Relaxed structures from a DFT study of an O vacancy near the interface of amorphous HfO2 on amorphous In3GaZn2O8

They can include metastable forms and reference structures, such as a clean host or a free molecule. Learned potentials proposed many of the starting structures, and made any amorphous part.

A reaction's end (Ga10H2Hf40In30O159Zn20), relaxed in r2SCAN:
261
Lattice="11 0 0 0 11 0 0 0 26.6804" pbc="T T T"
O 4.367 5.732 0.33
In 1.736 9.243 0.266
O 5.074 0.003 0.511
Ga 0.855 4.076 0.737
O 3.49 8.256 0.722
In 9.639 1.83 0.949
O 10.519 5.384 0.908
Zn 5.077 1.868 1.085
O 0.414 7.78 1.124
O 7.018 5.291 1.422
Zn 6.914 7.377 1.416
O 7.423 9.657 1.475
O 8.862 7.339 1.576
In 9.621 9.387 1.788
O 0.594 2.607 1.908
O 0.708 10.212 1.897
In 1.891 0.952 1.987
O 1.953 5.051 1.972
In 4.875 9.507 1.961
In 3.666 6.503 2.106
Zn 7.229 0.415 2.291
In 8.894 5.263 2.341
O 3.58 2.157 2.42
Ga 0.742 6.45 2.405
O 9.241 0.405 2.475
O 6.442 2.276 2.496
Zn 5.932 4.12 2.458
O 5.397 7.608 2.75
O 9.154 3.198 2.758
O 3.135 10.406 2.931
Zn 3.036 3.797 3.298
O 2.123 7.339 3.292
O 4.605 5.024 3.465
O 5.789 10.713 3.543
O 10.512 5.928 3.663
In 1.537 9.248 3.703
Zn 4.243 0.853 3.84
O 10.265 9.093 3.881
Zn 7.755 2.449 3.965
In 10.998 3.386 3.985
O 7.891 5.641 4.229
O 0.692 1.281 4.257
In 9.945 0.131 4.515
In 5.767 6.603 4.658
In 9.238 7.385 4.666
O 1.855 3.966 4.78
O 8.008 0.711 4.942
O 7.284 8.118 4.875
In 6.644 9.966 5.337
O 3.492 1.352 5.487
O 9.786 3.676 5.633
O 7.04 3.122 5.663
O 3.833 6.944 5.666
O 1.842 9.328 5.756
Ga 8.079 4.673 5.851
In 1.534 1.165 6.23
In 2.592 5.303 6.204
O 4.746 9.732 6.339
O 6.307 5.534 6.352
O 10.651 0.06 6.518
O 9.896 7.966 6.543
Ga 3.35 8.497 6.525
Ga 4.255 0.434 6.912
Zn 5.481 3.619 6.861
In 7.624 1.475 6.96
Zn 0.316 9.195 6.986
O 7.466 10.401 7.215
O 5.559 1.605 7.405
O 8.81 5.345 7.438
O 3.801 4.264 7.481
O 1.001 5.573 7.464
In 10.576 4.005 7.658
O 2.723 0.313 7.897
O 0.851 2.278 7.914
Ga 9.128 7.087 7.924
O 9.075 2.368 8.081
Zn 6.344 6.089 8.161
O 2.816 8.12 8.253
In 10.293 0.614 8.561
O 7.513 7.601 8.717
O 6.307 4.116 8.778
O 0.472 9.797 8.864
Zn 1.453 6.75 8.981
In 7.02 9.717 9.1
Zn 2.126 1.95 9.344
O 10.385 7.074 9.279
Zn 5.418 1.368 9.419
In 4.285 4.495 9.534
In 2.612 9.81 9.521
O 4.985 10.432 9.575
O 7.282 1.311 9.717
O 9.028 10.089 9.748
In 8.007 3.439 9.764
O 10.078 4.275 9.774
O 5.246 6.463 9.809
O 3.966 2.477 9.871
O 2.63 5.67 10.246
Ga 10.484 8.845 10.267
O 10.431 1.243 10.518
O 2.306 0.479 10.734
Ga 9.79 5.943 10.748
O 1.306 8.048 10.705
In 7.006 7.096 10.941
O 7.998 5.301 11.048
In 3.764 7.202 11.132
O 1.664 2.987 11.226
O 6.625 9.113 11.169
In 8.516 0.675 11.259
O 9.143 7.698 11.352
Ga 5.136 10.165 11.542
In 10.611 3.071 11.571
O 3.541 9.175 11.555
Zn 0.757 0.416 11.849
O 8.515 2.819 11.808
In 3.568 1.942 11.921
O 4.076 4.096 12.09
In 2.041 4.816 12.14
O 10.793 9.73 12.081
O 5.437 0.919 12.211
O 10.861 5.273 12.151
O 5.465 6.763 12.545
In 1.329 8.372 12.785
Zn 8.202 4.402 13.014
O 8.061 10.784 13.018
O 2.646 6.639 13.139
In 9.11 8.844 13.114
O 10.816 1.536 13.165
Ga 5.058 5.088 13.245
O 2.604 1.022 13.562
H 8.739 5.929 13.666
O 5.15 9.894 13.653
O 6.485 4.108 13.809
O 10.711 7.566 13.882
Zn 5.81 8.093 13.945
O 1.175 3.987 13.977
Hf 6.378 0.403 14.202
H 9.441 3.962 14.338
Hf 10.799 5.613 14.313
Zn 3.349 10.392 14.325
O 7.65 8.214 14.364
Zn 9.804 0.689 14.676
Hf 1.192 2.087 14.66
O 2.253 8.761 14.676
O 4.291 5.248 14.959
O 5.211 1.91 15.081
Hf 3.111 6.948 15.302
O 0.479 10.868 15.344
O 8.096 0.439 15.4
Zn 8.117 6.705 15.417
O 4.863 7.941 15.658
O 10.508 2.333 15.751
Hf 5.807 3.869 15.761
O 1.345 6.018 15.773
O 9.74 5.718 16.026
O 2.484 2.373 16.209
O 5.874 10.743 16.18
O 3.11 10.706 16.29
O 7.478 2.786 16.391
O 6.885 5.447 16.371
Hf 9.291 3.734 16.51
Hf 1.365 9.71 16.63
Hf 4.357 1.174 16.84
O 7.644 7.862 17.097
Hf 5.835 8.887 17.164
Hf 7.793 0.869 17.315
O 4.655 3.383 17.348
O 2.524 7.757 17.291
O 10.793 8.202 17.357
O 0.185 4.148 17.597
Hf 0.777 6.433 17.719
O 9.495 10.653 17.662
Hf 2.057 3.289 17.904
O 9.271 2.079 18.217
O 8.652 4.629 18.234
O 5.955 1.249 18.317
Hf 7.106 5.997 18.335
Hf 9.053 8.762 18.327
O 5.321 7.361 18.422
O 4.514 9.866 18.502
O 7.242 9.997 18.503
O 1.294 10.64 18.454
O 3.376 1.84 18.665
O 2.251 5.159 18.729
O 0.91 2.12 19.102
Hf 10.511 0.538 19.21
O 5.994 4.795 19.339
Hf 5.257 2.981 19.438
Hf 10.097 3.669 19.45
Hf 3.642 8.117 19.359
O 10.718 5.848 19.523
O 8.37 7.159 19.506
O 1.509 7.671 19.702
O 10.038 9.444 19.986
Hf 5.918 10.671 20.015
Hf 2.521 0.637 20.079
O 6.851 2.424 20.496
O 4.537 1.009 20.719
O 9.856 1.92 20.693
Hf 1.561 5.746 20.666
O 3.642 6.566 20.678
O 2.733 9.671 20.716
O 8.765 4.476 20.756
O 5.104 9.014 20.901
O 0.655 0.153 20.993
O 0.536 3.959 21.04
O 4.3 3.669 21.137
Hf 9.321 6.333 21.148
Hf 0.721 9.045 21.179
O 7.356 10.637 21.362
O 2.318 1.889 21.705
O 0.136 6.962 21.884
Hf 7.505 3.463 21.988
Hf 0.338 2.106 22.082
O 8.054 7.603 22.095
Hf 4.425 5.471 22.225
O 6.437 5.188 22.379
Hf 4.168 2.123 22.643
O 2.282 5.614 22.558
Hf 3.928 9.109 22.583
Hf 8.229 9.518 22.656
O 1.984 8.545 22.815
O 10.246 9.387 22.788
O 4.217 0.007 23.107
O 8.882 5.367 23.094
O 6.207 2.338 23.244
O 8.919 2.595 23.266
O 4.828 7.35 23.276
O 4.059 4.028 23.626
O 0.627 0.652 23.721
O 0.458 3.228 23.806
Hf 7.278 6.582 23.804
Hf 1.371 6.857 23.837
O 8.636 10.912 24.241
O 7.29 8.645 24.259
O 3.228 1.811 24.546
Hf 9.753 4.185 24.53
Hf 7.544 1.692 24.674
Hf 10.525 10.234 24.687
O 6.15 0.178 24.92
O 10.947 5.894 24.907
O 3.759 9.181 24.853
O 5.772 5.773 24.995
O 2.822 6.291 25.061
O 0.601 8.49 25.238
Hf 4.142 0.101 25.257
Hf 1.196 1.877 25.269
O 8.068 3.501 25.479
O 8.41 6.273 25.5
Hf 3.886 4.303 25.597
Hf 4.507 7.369 25.593
Hf 7.299 9.885 26.076
O 10.858 0.557 26.194
O 10.623 3.115 26.193
O 9.305 9.145 26.215
O 5.316 3.131 26.346
O 2.193 3.493 26.28
Zn 6.786 4.673 26.301
Hf 10.042 7.101 26.355
O 2.399 0.3 26.505
O 7.952 0.955 26.63
O 6.062 8.28 26.551
